Relaxed structures from a DFT study of interstitial H near the interface of amorphous HfO2 on amorphous Al2O3

They can include metastable forms and reference structures, such as a clean host or a free molecule. Learned potentials proposed many of the starting structures, and made any amorphous part.

A periodic cell (Al104HHf80O316, charge +1), relaxed in HSE06:
501
Lattice="11 11 0 -11 11 0 0 0 23.3476" pbc="T T T"
Al 3.31 7.169 0.008
Al 3.321 18.166 0.01
O 0.759 4.525 0.14
Hf 0.053 6.564 0.22
O 0.764 15.524 0.161
Hf 1.198 9.516 0.342
Hf 0.053 17.556 0.261
Hf 1.183 20.498 0.284
Hf -6.32 13.291 0.427
Hf 4.704 13.305 0.435
O -1.328 3.082 0.501
O 3.761 5.464 0.521
O -8.616 11.17 0.471
O 2.415 11.184 0.529
O -1.319 14.076 0.507
O 3.766 16.459 0.525
O -3.864 7.273 0.605
O 7.12 7.261 0.621
Hf -2.821 12.837 0.774
Hf 8.172 12.842 0.79
Hf -6.479 9.997 0.957
Hf 4.529 10.004 0.958
O -0.938 8.232 1.141
Hf -2.923 8.95 1.075
Hf 8.066 8.951 1.08
O 1.744 7.614 1.155
O 1.744 18.636 1.163
O -0.943 19.235 1.157
O -6.572 7.821 1.326
O 4.43 7.828 1.321
O -2.406 10.985 1.47
O 8.597 10.984 1.466
O 0.972 1.937 1.641
O -3.524 4.993 1.574
O -3.519 15.99 1.583
O 1.007 12.95 1.689
Hf 5.373 5.855 1.827
O -4.683 9.837 1.794
O 6.324 9.832 1.8
Hf -5.642 5.814 1.851
O -5.919 14.769 1.942
O -0.788 5.656 2.013
O -6.698 12.141 1.966
O 4.406 12.153 1.999
O 5.068 14.757 1.964
O -0.821 16.631 2.01
Hf 0.079 3.785 2.137
Hf 0.091 14.776 2.157
O 0.849 20.952 2.306
O 0.885 9.847 2.351
O -7.603 9.915 2.605
O 3.435 9.935 2.62
O -3.936 12.756 2.591
O 7.061 12.759 2.601
Hf -8.745 11.657 2.671
Hf 2.364 11.723 2.755
O 1.648 4.346 3.092
Hf 2.914 7.996 3.051
Hf -0.313 8.297 3.131
O 1.63 15.438 3.08
Hf 2.908 18.973 3.055
O -2.548 9.026 3.154
O 8.451 9.045 3.163
Hf -0.347 19.416 3.154
Hf -2.566 5.262 3.311
O 3.91 6.269 3.309
Hf -2.542 16.282 3.314
O 3.905 17.256 3.319
Hf -3.588 10.885 3.362
Hf 7.41 10.903 3.374
O -1.449 3.492 3.517
O -4.396 6.459 3.494
O -1.444 14.497 3.539
O -4.389 17.468 3.486
Hf -5.553 13.746 3.647
O 1.214 7.158 3.694
Hf 5.303 13.621 3.662
O 1.159 18.265 3.696
O 3.493 12.823 4.139
O -1.577 6.952 4.178
O -7.327 12.694 4.23
O -1.563 17.986 4.174
O -3.894 3.969 4.332
O -3.895 14.948 4.31
O 1.28 11.842 4.45
O -9.675 11.891 4.437
O -2.009 11.558 4.477
O 8.996 11.587 4.477
Hf 2.609 5.171 4.609
H -6.906 11.889 4.645
O -6.479 15.233 4.616
O 4.534 15.215 4.628
Hf 2.64 16.129 4.635
Hf -3.523 7.925 4.725
Hf 7.479 7.932 4.735
O -4.625 9.743 4.716
O 6.385 9.751 4.729
O -7.734 8.546 4.92
O 3.255 8.543 4.922
O -0.214 9.129 4.957
O -0.227 20.212 4.983
O 6.476 12.56 5.144
Hf -2.551 13.498 5.061
Hf 8.402 13.522 5.053
O -4.505 12.558 5.154
Hf -0.21 11.074 5.48
Hf 10.814 11.159 5.483
O 1.96 3.498 5.619
O 1.916 14.501 5.589
Hf -5.265 5.545 5.651
Hf -5.289 16.573 5.657
O -3.247 17.026 5.732
O -3.245 6.047 5.761
O -5.21 7.579 5.878
O 5.788 7.592 5.88
O 1.315 6.042 6.048
Hf -6.333 9.245 6.036
Hf 4.655 9.283 6.022
O 1.343 17.055 6.042
O -0.949 5.097 6.143
Hf -0.492 7.188 6.096
O -6.79 11.252 6.056
O 4.192 11.262 6.086
Hf 2.637 12.615 6.106
O -0.927 16.09 6.13
Hf -0.458 18.189 6.079
O -0.688 2.109 6.191
O -2.405 8.605 6.213
O 8.595 8.595 6.227
O -0.707 13.059 6.176
Hf -8.351 12.676 6.3
O 3.806 5.902 6.441
O 3.824 16.885 6.453
O 1.419 11.006 6.831
O -2.881 3.175 6.914
O -9.579 11.049 6.859
O -2.879 14.169 6.906
Hf 0.629 4.147 7.014
O -6.633 13.803 7.03
O 4.35 13.805 7.014
Hf 0.649 15.13 7.026
Hf -5.296 12.231 7.196
Hf 5.659 12.235 7.199
O 0.91 8.201 7.318
O 0.926 19.219 7.311
O -1.083 10.604 7.404
O 9.913 10.644 7.404
O -4.72 4.995 7.525
Hf -2.575 5.112 7.499
O -3.239 11.813 7.522
O 7.738 11.825 7.513
O -4.723 15.995 7.515
Hf -2.56 16.107 7.476
Hf -3.054 9.823 7.586
Hf 7.939 9.838 7.575
Hf 2.544 6.962 7.658
O -5.1 10.131 7.675
O 5.897 10.114 7.68
Hf 2.552 17.954 7.66
O -7.286 8.691 7.838
O 3.702 8.696 7.829
O 1.593 13.413 7.839
O 1.578 2.454 7.892
O -1.423 6.935 7.869
O -1.393 17.918 7.853
Hf -1.57 1.806 8.091
Hf -1.539 12.791 8.095
O -0.927 3.818 8.428
O 1.515 5.331 8.403
Hf 0.652 9.931 8.378
O -0.92 14.802 8.417
O 1.518 16.33 8.4
Hf 0.632 20.939 8.38
O -7.196 11.778 8.601
Hf 4.889 15.02 8.64
O 3.873 11.779 8.669
Hf -6.083 15.023 8.672
O -4.995 13.316 8.95
O 6.005 13.345 8.94
O 4.147 5.878 9.323
O 4.13 16.889 9.31
O 0 0.812 9.389
O -2.61 9.235 9.379
O 8.389 9.233 9.365
Hf -6.736 9.931 9.423
Hf 4.284 9.919 9.422
O -0.009 11.794 9.376
O -2.619 5.481 9.547
O -2.617 16.474 9.525
Hf 2.223 12.649 9.619
O 3.205 3.498 9.689
O 2.129 10.336 9.749
Hf -8.802 12.655 9.665
O 3.185 14.507 9.682
O -8.883 10.338 9.756
Hf -1.572 7.326 9.88
O 2.257 7.302 9.915
O 0.003 8.669 9.926
Hf -1.578 18.324 9.863
O 2.234 18.303 9.916
O -0.009 19.678 9.92
O -2.117 2.18 9.999
O -5.22 8.462 10.01
O 5.787 8.452 10.017
O -2.114 13.179 9.994
Hf 2.212 5.223 10.288
Hf 2.201 16.231 10.293
O -5.167 10.939 10.414
O 5.847 10.935 10.429
Hf -1.41 4.057 10.533
Hf -1.413 15.057 10.527
O 0.81 3.786 10.572
O 0.786 14.81 10.57
O -5.364 14.965 10.792
O 5.615 14.974 10.794
Hf -6.461 7.136 10.869
Hf 4.536 7.139 10.878
Hf -5.395 12.875 10.907
Hf 5.597 12.882 10.889
O -0.483 6.038 11.021
O -0.493 17.049 11.018
Hf -3.763 9.598 11.07
Hf 7.246 9.596 11.068
O -7.372 8.952 11.225
O 3.634 8.954 11.236
O -7.29 12.473 11.245
Hf -0.816 0.85 11.316
Hf -0.814 11.85 11.309
O 3.711 12.495 11.251
Hf 1.522 8.888 11.363
Hf 1.516 19.881 11.358
O -2.632 7.871 11.499
O -2.635 18.859 11.489
O 1.281 1.446 11.611
O 1.281 12.454 11.582
O -2.772 11.279 11.764
O 8.24 11.272 11.767
O -2.76 4.423 12.046
O 3.208 5.948 12.01
O -4.859 6.487 12.017
O 6.139 6.483 12.024
O -2.756 15.427 12.047
O 3.209 16.955 12.007
O -0.829 2.711 12.118
Al -4.488 4.743 12.056
O -0.015 10.116 12.105
O -0.834 13.707 12.115
Al -4.482 15.745 12.064
O -0.014 21.113 12.108
Al 0.874 3.181 12.243
Al 0.869 14.181 12.232
Al -8.261 12.205 12.747
Al 2.734 12.211 12.733
O -4.538 13.073 12.72
O 6.463 13.069 12.707
Al -0.257 6.264 12.778
O 1.111 7.441 12.825
Al -0.262 17.265 12.775
O 1.109 18.439 12.826
Al -3.521 7.316 12.976
O -4.175 9.083 12.995
O 6.837 9.08 12.996
Al -3.518 18.316 12.976
O 0.641 4.771 13.117
O 0.635 15.772 13.113
O -8.873 10.457 13.226
O 2.123 10.459 13.218
Al -2.888 12.319 13.337
Al 8.108 12.319 13.335
O 2.244 2.907 13.37
O 2.23 13.905 13.367
O -1.938 6.323 13.56
Al 2.738 6.6 13.632
O 4.241 11.643 13.649
O -1.939 17.325 13.564
Al 2.736 17.602 13.631
O -6.752 11.642 13.652
O -1.178 11.731 13.667
O 9.823 11.733 13.667
O -4.428 4.588 13.848
Al -10.665 10.665 13.876
Al 0.333 10.666 13.875
O -4.424 15.587 13.853
Al -2.64 4.532 13.968
O -7.47 8.192 13.998
O 3.529 8.193 13.998
Al -2.635 15.534 13.975
Al -5.377 12.534 14.217
Al 5.62 12.535 14.203
O -2.377 2.798 14.292
Al -7.427 10.015 14.27
Al 3.571 10.018 14.264
O -2.375 13.799 14.293
O 4.368 5.865 14.481
O -3.984 11.456 14.53
O 7.012 11.456 14.526
O 4.365 16.863 14.48
Al 1.513 4.084 14.688
O -4.256 7.302 14.736
O 6.745 7.301 14.739
Al -4.177 9.689 14.666
Al 6.824 9.689 14.666
Al 1.508 15.084 14.684
O 0.857 1.195 14.889
Al -0.788 2.109 14.909
O 0.854 12.193 14.891
Al -0.787 13.109 14.91
Al -6.117 7.527 15.019
Al 4.883 7.53 15.021
O 1.945 5.832 15.076
Al -5.619 15.611 15.129
Al 5.378 15.607 15.125
O 1.942 16.832 15.075
O -0.19 9.628 15.206
O -0.19 20.629 15.21
O -0.178 3.799 15.346
O -5.835 9.495 15.292
O 5.165 9.495 15.288
O -0.18 14.801 15.349
O -5.78 13.803 15.395
O 5.22 13.798 15.39
O -2.782 9.164 15.617
O 8.217 9.164 15.621
O -2.588 5.194 15.791
O -7.934 10.816 15.781
O 3.066 10.815 15.777
O -2.586 16.191 15.799
Al -2.799 7.287 15.882
Al -2.8 18.287 15.886
O 2.393 3.192 15.992
Al -8.818 12.344 16.042
Al 2.183 12.345 16.038
O 2.392 14.194 15.989
O -1.028 7.068 16.199
O -1.028 18.067 16.204
Al -1.687 10.404 16.346
Al 9.314 10.402 16.35
O -1.37 12.2 16.312
O 9.633 12.198 16.312
Al -0.767 5.175 16.431
Al -0.765 16.175 16.438
Al 0.045 8.445 16.498
Al 0.044 19.444 16.5
O -6.693 7.34 16.682
O 4.307 7.338 16.684
Al 2.26 6.252 16.811
Al 2.261 17.251 16.811
O -5.16 15.881 16.88
O 5.842 15.882 16.873
Al -6.662 10.314 17.002
Al 4.339 10.313 16.997
O 1.616 7.918 17.147
Al -5.497 13.409 17.165
Al 5.504 13.403 17.16
O 1.613 18.916 17.151
Al -3.375 4.662 17.327
O 0.712 5.5 17.349
O -5.702 11.734 17.329
O 5.303 11.729 17.334
Al -3.376 15.666 17.336
O 7.245 13.85 17.361
O -3.755 13.852 17.366
O 0.715 16.498 17.356
O -3.646 7.161 17.478
O -3.645 18.153 17.483
O -0.654 9.694 17.624
O -2.991 10.971 17.604
O 8.011 10.972 17.607
Al -2.496 12.649 17.557
Al 8.506 12.649 17.556
O -0.656 20.689 17.628
O -8.525 12.551 17.749
O 2.48 12.551 17.745
Al 2.528 3.39 17.782
Al -5.385 7.626 17.806
Al 5.614 7.622 17.809
Al 2.532 14.388 17.78
O -1.424 4.38 17.932
O 3.181 5.175 17.897
O -1.417 15.383 17.945
O 3.184 16.175 17.895
O -5.48 9.343 18.019
O 5.519 9.34 18.013
O -8.047 10.072 18.201
O 2.957 10.075 18.198
Al 4.891 4.987 18.448
O -6.601 14.171 18.415
O 4.403 14.171 18.409
Al 4.895 15.988 18.443
Al 2.115 8.661 18.677
Al -4.135 10.255 18.69
Al 6.856 10.261 18.686
Al 2.108 19.659 18.681
O 1.157 3.547 18.945
Al 0.145 5.052 19.026
O 1.168 14.543 18.955
Al 0.153 16.04 19.032
O -1.871 2.054 19.125
O -3.39 5.128 19.065
O -1.872 13.051 19.125
O -3.387 16.127 19.075
O -5.683 6.588 19.167
O 5.316 6.585 19.172
Al -0.303 10.382 19.221
Al -8.319 11.51 19.246
Al 2.686 11.513 19.245
Al -0.313 21.375 19.228
Al -2.994 6.973 19.262
Al -2.999 17.974 19.271
O -1.274 6.881 19.499
O -3.359 8.863 19.496
O 7.626 8.864 19.497
O -1.282 17.89 19.523
Al -2.187 3.841 19.575
O -10.148 11.63 19.552
O 0.859 11.636 19.557
Al -2.185 14.837 19.584
O 0.677 8.992 19.662
O 0.672 19.988 19.674
O 3.056 7.931 19.943
O 3.05 18.924 19.944
O 1.117 6.261 19.954
O 1.11 17.253 19.97
O -4.296 11.43 20.088
O 6.696 11.435 20.085
Al 0.995 2.306 20.183
Al 1.008 13.307 20.203
O -8.253 12.997 20.282
O 2.759 12.997 20.282
O -5.648 15.443 20.269
O 5.351 15.447 20.262
Al 0.004 7.561 20.441
O -1.549 10.78 20.376
O 9.436 10.782 20.376
Al -7.028 14.22 20.382
Al 3.977 14.224 20.383
O -0.746 4.24 20.539
O -7.217 10.651 20.531
O 3.784 10.653 20.533
Al -2.734 12.279 20.517
Al 8.257 12.285 20.516
O -0.738 15.222 20.549
Al 0.003 18.557 20.459
Al 2.691 6.322 20.769
O 7.833 14.045 20.849
Al 2.687 17.318 20.78
O -3.169 14.037 20.854
Al -5.275 6.101 20.969
Al 5.723 6.097 20.977
O -3.734 6.991 20.994
O -3.741 17.993 21.002
O 2.985 4.548 21.112
Al -7.016 8.896 21.129
Al 3.98 8.902 21.138
O 2.985 15.544 21.123
Al -3.752 8.729 21.204
Al 7.238 8.731 21.204
Al -5.716 11.317 21.246
Al 5.282 11.324 21.249
O -5.938 13.254 21.417
O 5.068 13.262 21.42
O -5.336 9.385 21.538
O 5.66 9.39 21.551
Al -4.616 14.496 21.638
Al 6.387 14.504 21.633
O -6.675 6.976 21.707
O 4.325 6.98 21.71
O 0.473 2.43 21.89
O 0.499 13.428 21.917
Al -1.447 10.628 22.118
Al 9.525 10.636 22.119
O 0.065 8.091 22.151
O 0.083 19.094 22.172
Al -0.628 3.884 22.342
O -2.51 12.014 22.293
O 8.465 12.018 22.296
O -4.604 5.112 22.398
O 1.943 6.362 22.418
O -2.61 9.321 22.426
O 8.382 9.313 22.431
Al -0.613 14.879 22.355
O -4.599 16.106 22.406
O 1.945 17.358 22.434
O -1.555 5.546 22.722
O -1.545 16.552 22.726
O -7.872 8.973 22.77
O 3.126 8.982 22.782
Al 2.513 4.583 22.885
O -10.939 10.957 22.856
O 0.075 10.955 22.887
Al 2.515 15.58 22.896
O -5.829 11.407 23.025
O 5.175 11.417 23.028
Al 1.338 1.573 23.246
O -8.178 13.819 23.215
O 2.837 13.821 23.237
Al -3.224 5.746 23.314
Al 1.364 12.581 23.292
O -4.38 13.725 23.294
O 6.628 13.744 23.294
Al -3.216 16.739 23.321

A periodic cell (Al104HHf80O316, net moment 1 μB), relaxed in HSE06:
501
Lattice="11 11 0 -11 11 0 0 0 23.3476" pbc="T T T"
Al 3.309 7.171 0.019
Al 3.32 18.182 0.023
O 0.745 4.54 0.143
O 0.774 15.533 0.15
Hf 0.032 6.581 0.257
Hf 1.207 9.538 0.331
Hf 0.054 17.562 0.25
Hf 1.173 20.507 0.287
Hf -6.333 13.317 0.41
Hf 4.706 13.285 0.439
O -1.341 3.089 0.493
O 3.749 5.457 0.523
O -8.635 11.18 0.461
O 2.42 11.201 0.505
O -1.303 14.082 0.505
O 3.772 16.478 0.535
O -3.92 7.273 0.621
O 7.133 7.277 0.586
Hf -2.81 12.843 0.778
Hf 8.171 12.841 0.791
Hf -6.494 10.028 0.98
Hf 4.524 9.994 0.981
Hf -2.975 8.971 1.115
Hf 8.07 8.951 1.08
O -0.947 19.236 1.148
O 1.735 7.638 1.158
O -0.996 8.214 1.164
O 1.731 18.645 1.17
O -6.587 7.841 1.346
O 4.422 7.809 1.343
O -2.452 10.979 1.45
O 8.591 10.982 1.462
O 0.946 1.945 1.622
O -3.538 5.003 1.59
O -3.519 16 1.563
O 1.018 12.968 1.68
Hf 5.353 5.814 1.848
O 6.318 9.82 1.814
Hf -5.627 5.827 1.855
O -4.729 9.84 1.856
O -6.73 12.177 1.942
O -5.923 14.756 1.934
O -0.823 5.62 2.008
O 4.403 12.116 1.994
O 5.063 14.747 1.958
O -0.801 16.653 1.996
Hf 0.069 3.785 2.146
Hf 0.103 14.793 2.153
O 0.815 9.943 2.304
O 0.809 20.959 2.292
O -7.649 9.936 2.599
O 3.369 9.905 2.608
O 7.057 12.75 2.599
O -3.807 12.862 2.62
Hf -8.784 11.668 2.663
Hf 2.352 11.728 2.747
O 1.636 4.357 3.105
Hf 2.884 7.957 3.075
Hf -0.378 8.445 3.143
O 1.647 15.448 3.072
Hf 2.931 18.983 3.069
Hf -0.337 19.388 3.146
O -2.602 9.037 3.18
O 8.452 9.036 3.163
Hf -2.56 5.272 3.329
O 3.891 6.226 3.327
Hf -2.545 16.281 3.292
O 3.923 17.26 3.332
Hf 7.404 10.893 3.378
Hf -3.681 10.955 3.43
O -1.46 3.478 3.516
O -4.392 6.469 3.516
O -1.407 14.536 3.545
O -4.389 17.46 3.482
Hf -5.523 13.607 3.603
O 1.12 7.284 3.689
Hf 5.312 13.626 3.662
O 1.191 18.267 3.714
O 3.507 12.813 4.132
O -1.562 6.973 4.165
O -7.39 12.651 4.229
O -1.56 17.972 4.173
O -3.906 3.952 4.327
O -3.878 14.979 4.315
O -9.734 11.869 4.407
O 1.285 11.869 4.445
O -2.007 11.623 4.512
O 8.99 11.572 4.478
H -6.906 11.835 4.497
Hf 2.687 5.045 4.641
O -6.448 15.14 4.632
O 4.532 15.21 4.628
Hf 2.644 16.136 4.636
Hf 7.476 7.918 4.737
O 6.382 9.736 4.731
Hf -3.476 7.925 4.77
O 3.256 8.517 4.934
O -7.656 8.582 4.908
O -0.249 9.209 4.983
O -4.438 9.788 5.012
Hf 8.405 13.51 5.047
O -0.228 20.185 4.978
O 6.481 12.54 5.139
Hf -2.533 13.55 5.074
O -4.451 12.637 5.249
Hf -0.223 11.143 5.482
Hf 10.803 11.134 5.48
O 1.956 3.419 5.621
Hf -5.253 5.541 5.628
O 1.93 14.503 5.587
Hf -5.253 16.517 5.636
O -3.218 6.003 5.729
O -3.234 17.036 5.756
O -5.183 7.565 5.897
O 5.776 7.556 5.856
O 1.364 5.998 6.014
Hf 4.667 9.259 6.019
O 1.344 17.051 6.046
O -0.925 5.053 6.09
Hf -0.443 7.159 6.05
Hf -6.287 9.25 6.092
O -6.749 11.248 6.091
O 4.199 11.244 6.087
Hf 2.653 12.616 6.096
O -0.924 16.093 6.15
Hf -0.459 18.183 6.087
O -0.693 2.084 6.193
O 8.593 8.596 6.224
O -0.662 13.123 6.214
O -2.32 8.489 6.285
Hf -8.32 12.625 6.325
O 3.839 5.835 6.449
O 3.831 16.89 6.445
O -9.572 11.018 6.847
O 1.43 11.022 6.828
O -2.879 3.153 6.911
O -2.849 14.178 6.948
Hf 0.634 4.116 7.001
O 4.367 13.793 7.006
Hf 0.65 15.112 7.024
O -6.645 13.797 7.057
Hf -5.269 12.248 7.199
Hf 5.666 12.218 7.193
O 0.945 8.189 7.279
O 0.935 19.209 7.316
O -1.088 10.622 7.389
O 9.917 10.626 7.417
O -4.705 4.988 7.505
Hf -2.548 5.09 7.474
Hf -3.068 9.825 7.509
O 7.741 11.805 7.515
O -4.709 15.978 7.519
Hf -2.553 16.114 7.499
Hf 2.565 6.93 7.633
Hf 7.946 9.822 7.587
O -3.234 11.819 7.571
O 5.903 10.092 7.682
Hf 2.561 17.942 7.662
O 3.722 8.664 7.828
O -5.111 10.149 7.758
O 1.625 13.415 7.843
O 1.569 2.43 7.9
O -1.31 6.828 7.86
O -7.281 8.685 7.857
O -1.393 17.933 7.867
Hf -1.566 1.788 8.088
Hf -1.539 12.801 8.11
Hf 0.653 9.921 8.337
O -0.922 3.803 8.416
O 1.533 5.306 8.382
O -0.9 14.818 8.448
O 1.532 16.319 8.401
Hf 0.641 20.928 8.385
O -7.225 11.788 8.623
Hf 4.911 15.015 8.628
O 3.892 11.764 8.672
Hf -6.095 15.029 8.663
O 6.016 13.335 8.934
O -5.001 13.329 8.966
O 4.135 5.889 9.314
O -2.646 9.189 9.299
O 4.147 16.879 9.304
O -0.005 0.8 9.396
O 8.396 9.232 9.384
Hf -6.732 9.945 9.437
Hf 4.293 9.899 9.412
O 0.006 11.791 9.371
O -2.628 5.47 9.526
O -2.614 16.482 9.546
Hf 2.237 12.63 9.61
O 3.199 3.505 9.701
O 2.131 10.316 9.724
Hf -8.813 12.664 9.678
O 3.208 14.49 9.68
Hf -1.57 7.315 9.834
O -8.89 10.33 9.771
O 2.218 7.292 9.904
O -0.015 8.678 9.895
Hf -1.575 18.324 9.878
O 2.258 18.292 9.927
O 0.003 19.664 9.925
O -2.121 2.176 9.995
O 5.797 8.441 10.026
O -5.227 8.466 10.021
O -2.095 13.184 10.011
Hf 2.193 5.228 10.281
Hf 2.229 16.211 10.287
O 5.85 10.925 10.43
Hf -1.419 4.054 10.52
O -5.181 10.945 10.457
Hf -1.396 15.063 10.54
O 0.8 3.778 10.569
O 0.801 14.818 10.584
O -5.376 14.982 10.804
O 5.627 14.967 10.787
Hf -6.47 7.142 10.864
Hf 4.545 7.123 10.881
Hf -5.416 12.889 10.912
Hf 5.602 12.876 10.881
O -0.483 6.037 11.002
Hf -3.748 9.596 11.032
O -0.495 17.051 11.036
Hf 7.247 9.593 11.078
O 3.629 8.932 11.22
O -7.374 8.954 11.24
Hf -0.819 0.846 11.317
Hf 1.514 8.873 11.325
Hf -0.797 11.851 11.302
O -7.307 12.485 11.26
O 3.719 12.483 11.253
Hf 1.519 19.878 11.364
O -2.625 7.868 11.467
O -2.629 18.863 11.508
O 1.265 1.445 11.628
O 1.293 12.454 11.579
O -2.752 11.269 11.747
O 8.237 11.272 11.773
O -2.759 4.43 12.041
Al -4.488 4.748 12.048
O 3.204 5.949 12.006
O -4.86 6.489 12.009
O 6.145 6.484 12.033
O 3.215 16.945 12.012
O -0.843 2.712 12.115
O -0.005 10.11 12.094
O -0.819 13.706 12.125
O -2.751 15.425 12.057
Al -4.476 15.744 12.068
O -0.018 21.108 12.114
Al 0.859 3.183 12.245
Al 0.882 14.179 12.238
Al 2.741 12.207 12.734
O -4.533 13.07 12.715
O 6.463 13.067 12.706
Al -0.264 6.269 12.76
O 1.108 7.44 12.813
Al -8.272 12.211 12.759
Al -0.256 17.262 12.788
O 1.114 18.436 12.838
Al -3.515 7.325 12.951
O -4.157 9.087 12.97
O 6.833 9.08 13.007
Al -3.515 18.316 12.986
O 0.628 4.776 13.113
O 0.639 15.768 13.127
O -8.876 10.459 13.232
O 2.127 10.464 13.223
Al -2.883 12.309 13.323
Al 8.109 12.324 13.335
O 2.231 2.916 13.373
O 2.24 13.901 13.373
O -1.941 6.332 13.548
Al 2.73 6.607 13.625
O -1.936 17.323 13.577
Al 2.738 17.599 13.633
O 4.245 11.641 13.658
O -6.758 11.651 13.66
O -1.174 11.723 13.664
O 9.822 11.736 13.672
O -4.428 4.592 13.841
Al 0.339 10.659 13.868
O -4.422 15.585 13.858
Al 0.333 21.665 13.877
Al -2.641 4.538 13.96
O -7.474 8.193 14.002
O 3.528 8.192 13.999
Al -2.633 15.526 13.977
Al -5.37 12.532 14.213
Al 5.621 12.538 14.203
O -2.377 2.805 14.292
Al -7.427 10.017 14.27
Al 3.568 10.018 14.268
O -2.375 13.79 14.289
O 4.365 5.863 14.483
O -3.98 11.448 14.517
O 7.015 11.462 14.53
O 4.368 16.869 14.482
Al -4.172 9.678 14.647
Al 1.509 4.088 14.686
O -4.255 7.317 14.723
O 6.745 7.294 14.745
Al 6.822 9.696 14.671
Al 1.509 15.08 14.689
O 0.856 1.196 14.892
Al -0.789 2.112 14.911
O 0.853 12.191 14.893
Al -0.787 13.102 14.906
Al -6.116 7.533 15.017
Al 4.882 7.528 15.021
O 1.94 5.837 15.073
Al -5.62 15.61 15.128
Al 5.382 15.613 15.121
O 1.947 16.828 15.08
O -0.185 9.625 15.204
O -0.192 20.63 15.212
O -0.179 3.802 15.348
O -5.831 9.498 15.28
O 5.165 9.494 15.292
O -5.776 13.801 15.392
O 5.222 13.808 15.383
O -0.18 14.795 15.354
O -2.779 9.165 15.61
O 8.215 9.165 15.623
O -2.59 5.201 15.782
O -7.935 10.814 15.783
O 3.06 10.807 15.783
O -2.585 16.185 15.802
Al -2.8 7.291 15.873
Al -2.799 18.285 15.887
O 2.392 3.196 15.992
Al -8.817 12.346 16.042
Al 2.181 12.34 16.042
O 2.393 14.189 15.994
O -1.028 7.071 16.195
O -1.029 18.066 16.207
Al -1.687 10.402 16.344
Al 9.313 10.404 16.348
O -1.373 12.197 16.309
O 9.631 12.201 16.314
Al -0.77 5.181 16.428
Al -0.765 16.169 16.441
Al 0.046 8.447 16.497
Al 0.043 19.444 16.501
O -6.69 7.346 16.681
O 4.312 7.342 16.685
Al 2.254 6.253 16.81
Al 2.259 17.25 16.814
O -5.161 15.877 16.88
O 5.842 15.885 16.872
Al -6.661 10.315 17.002
Al 4.34 10.313 16.999
O 1.616 7.92 17.149
Al -5.499 13.411 17.163
Al 5.503 13.411 17.153
O 1.614 18.918 17.151
Al -3.373 4.669 17.324
O -5.706 11.737 17.327
O 5.294 11.738 17.309
Al -3.377 15.658 17.335
O 0.706 5.506 17.351
O -3.755 13.847 17.37
O 7.244 13.854 17.358
O 0.713 16.501 17.359
O -3.644 7.161 17.473
O -3.643 18.155 17.483
O -0.651 9.695 17.624
O -2.992 10.966 17.604
O 8.011 10.974 17.608
Al -2.495 12.643 17.558
Al 8.503 12.653 17.556
O -0.658 20.69 17.628
O 2.477 12.548 17.75
O -8.532 12.554 17.749
Al 2.522 3.392 17.782
Al -5.383 7.627 17.806
Al 5.618 7.628 17.81
Al 2.535 14.385 17.784
O -1.434 4.389 17.926
O 3.177 5.179 17.893
O -1.415 15.374 17.944
O 3.185 16.176 17.895
O -5.479 9.345 18.015
O 5.528 9.346 18.017
O -8.046 10.076 18.202
O 2.961 10.072 18.204
Al 4.887 4.989 18.446
O -6.609 14.173 18.409
O 4.404 14.172 18.408
Al 4.896 15.988 18.445
Al 2.113 8.66 18.682
Al -4.135 10.253 18.694
Al 6.873 10.251 18.697
Al 2.11 19.662 18.681
O 1.146 3.554 18.943
Al 0.138 5.064 19.031
O 1.169 14.546 18.954
Al 0.152 16.044 19.036
O -1.873 2.062 19.123
O -3.396 5.133 19.064
O -1.861 13.039 19.124
O -3.383 16.123 19.071
O -5.683 6.589 19.168
O 5.317 6.588 19.169
Al -0.306 10.379 19.227
Al -8.32 11.514 19.249
Al -0.314 21.378 19.227
Al -2.997 6.976 19.265
Al 2.686 11.511 19.25
Al -2.992 17.964 19.268
O -1.275 6.885 19.501
O -3.366 8.857 19.498
O 7.646 8.856 19.499
O -1.273 17.877 19.514
Al -2.194 3.848 19.575
O -10.15 11.633 19.552
O 0.857 11.635 19.561
Al -2.183 14.829 19.578
O 0.676 8.989 19.667
O 0.67 19.989 19.668
O 3.057 7.933 19.947
O 3.05 18.931 19.947
O 1.114 6.268 19.959
O 1.116 17.253 19.973
O -4.299 11.431 20.086
O 6.697 11.437 20.079
Al 0.988 2.311 20.18
Al 1.007 13.309 20.2
O -8.261 13.007 20.277
O 2.758 13 20.28
O -5.655 15.445 20.259
O 5.35 15.447 20.265
O -1.556 10.758 20.379
O 9.432 10.789 20.369
Al -7.035 14.229 20.383
Al 3.977 14.226 20.392
O -0.759 4.26 20.538
Al -0.002 7.564 20.457
O -7.223 10.659 20.534
O 3.782 10.654 20.539
Al -2.73 12.271 20.517
Al 8.255 12.291 20.515
O -0.739 15.218 20.546
Al 0.006 18.557 20.454
Al 2.686 6.33 20.779
O -3.177 14.031 20.834
O 7.827 14.048 20.847
Al 2.693 17.325 20.786
Al -5.276 6.101 20.975
Al 5.72 6.094 20.974
O -3.737 6.99 20.997
O -3.736 17.982 20.996
O 2.978 4.557 21.111
Al -7.02 8.903 21.137
Al 3.985 8.9 21.141
O 2.99 15.551 21.128
Al -3.756 8.727 21.212
Al 7.247 8.719 21.207
Al -5.717 11.316 21.25
Al 5.286 11.315 21.251
O -5.945 13.26 21.414
O 5.068 13.257 21.425
O -5.34 9.392 21.527
O 5.669 9.385 21.522
Al -4.613 14.489 21.635
Al 6.385 14.504 21.642
O -6.673 6.983 21.71
O 4.326 6.979 21.713
O 0.457 2.444 21.881
O 0.508 13.436 21.913
Al -1.463 10.613 22.129
Al 9.519 10.64 22.113
O 0.053 8.1 22.166
O 0.078 19.099 22.162
Al -0.64 3.904 22.345
O -2.496 12.02 22.281
O 8.458 12.02 22.292
O -4.603 5.111 22.401
O 1.938 6.375 22.425
O -2.634 9.315 22.446
O 8.385 9.316 22.426
Al -0.607 14.884 22.354
O -4.601 16.1 22.394
O 1.952 17.372 22.437
O -1.568 5.566 22.728
O -1.545 16.551 22.716
O -7.874 8.981 22.776
O 3.144 8.984 22.788
O -10.945 10.964 22.842
Al 2.493 4.593 22.883
O 0.073 10.955 22.869
Al 2.528 15.593 22.904
O -5.83 11.414 23.028
O 5.183 11.395 23.03
Al 1.323 1.58 23.233
O 2.801 2.828 23.199
O 2.85 13.834 23.236
Al -3.235 5.761 23.33
Al 1.373 12.598 23.285
O -4.375 13.716 23.286
O 6.624 13.739 23.297
Al -3.22 16.748 23.304
